Relaxed structures from a DFT study of the aqueous equilibrium [B(OH)3] + C2H4O2 ⇌ [B(C2H3O2)(OH)2] + H2O; ligand, in any protonation state: acetate

They can include metastable forms and fragments. Learned potentials proposed many of the starting structures.

A dissolved species (1 B, 2 C, 5 H and 4 O atoms, singlet), relaxed in B3LYP-D4 in a continuum of water:
12
pbc="F F F"
B 1.054 -0.403 -1.267
O 0.464 -0.275 0.01
C -0.694 0.364 0.278
C -1.053 0.319 1.727
O -1.352 0.91 -0.592
H -0.238 0.768 2.316
H -1.993 0.854 1.907
H -1.145 -0.732 2.044
O 2.234 -1.071 -1.345
O 0.502 0.102 -2.396
H 2.559 -1.397 -0.492
H -0.338 0.56 -2.191

A dissolved species (1 B, 2 C, 7 H and 5 O atoms, singlet), relaxed in B3LYP-D4 in a continuum of water:
15
pbc="F F F"
B -0.302 -0.629 -1.163
O -0.571 -0.139 0.231
C 0.164 0.726 0.894
C -0.468 1.243 2.15
O 1.288 1.078 0.512
H 0.232 1.878 2.705
H -0.796 0.397 2.773
H -1.367 1.821 1.883
O 1.32 -0.753 -1.262
O -0.685 0.374 -2.082
O -0.849 -1.91 -1.385
H -0.658 0.059 -2.997
H 1.671 -1.59 -0.905
H -0.64 -2.543 -0.684
H 1.66 -0.011 -0.67

A dissolved species (1 B, 2 C, 7 H and 5 O atoms, singlet), relaxed in B3LYP-D4 in a continuum of water:
15
pbc="F F F"
B -0.291 -0.685 -1.084
O -0.543 -0.204 0.314
C 0.165 0.688 0.971
C -0.475 1.183 2.231
O 1.275 1.077 0.582
H 0.203 1.848 2.777
H -0.76 0.326 2.86
H -1.401 1.721 1.971
O 1.334 -0.812 -1.112
O -0.703 0.305 -2.007
O -0.826 -1.969 -1.315
H -0.839 -0.06 -2.893
H 1.662 -0.011 -0.598
H -0.503 -2.631 -0.687
H 1.704 -0.778 -2.012

A dissolved species (1 B, 2 C, 7 H and 5 O atoms, singlet), relaxed in B3LYP-D4 in a continuum of water:
15
pbc="F F F"
B -0.258 0.079 -1.232
O -0.394 0.487 0.175
C -0.218 -0.33 1.203
C -0.394 0.341 2.534
O 0.06 -1.519 1.07
H -0.25 -0.376 3.351
H -1.401 0.781 2.59
H 0.33 1.166 2.624
O 1.468 -0.02 -1.336
O -0.664 1.146 -2.047
O -0.687 -1.204 -1.603
H -0.792 0.873 -2.967
H 1.91 0.847 -1.288
H -0.47 -1.843 -0.902
H 1.76 -0.428 -2.171

A dissolved species with 12 outer waters (1 B, 2 C, 29 H and 16 O atoms, singlet), relaxed in B3LYP-D4 in a continuum of water:
48
pbc="F F F"
B 1.579 1.723 0.162
O 0.616 1.697 1.204
C -0.505 2.426 1.225
C -1.452 2.045 2.313
O -0.722 3.308 0.4
H -0.914 1.94 3.265
H -2.258 2.783 2.395
H -1.875 1.059 2.064
O 2.559 0.796 0.173
O 1.582 2.697 -0.792
H 2.477 0.05 0.832
H 0.795 3.271 -0.691
O -3.107 0.823 -1.534
H -3.215 1.761 -1.258
H -3.44 0.296 -0.771
O 3.247 -0.22 -2.386
H 2.989 0.576 -2.905
H 3.133 0.082 -1.46
O 2.29 2.158 -3.468
H 2.962 2.793 -3.758
H 2.047 2.442 -2.561
O 0.949 -2.971 0.123
H 1.032 -2.63 -0.801
H 0.105 -2.575 0.447
O -1.197 -1.433 1.005
H -0.79 -1.175 1.865
H -0.879 -0.773 0.336
O 1.056 -1.803 -2.366
H 1.891 -1.271 -2.471
H 0.943 -2.296 -3.192
O -3.816 -0.701 0.706
H -4.35 -1.486 0.512
H -2.905 -1.044 0.89
O -0.455 0.178 -1.069
H -0.091 -0.491 -1.684
H -1.363 0.406 -1.381
O 2.364 -1.33 1.748
H 1.954 -2.005 1.141
H 3.21 -1.702 2.039
O 0.949 -5.727 0.265
H 0.917 -4.742 0.197
H 0.096 -6.024 -0.087
O -3.289 3.497 -0.711
H -2.44 3.546 -0.223
H -3.972 3.622 -0.035
O 0.177 -0.892 3.373
H 1.04 -1.057 2.926
H 0.075 -1.626 3.997
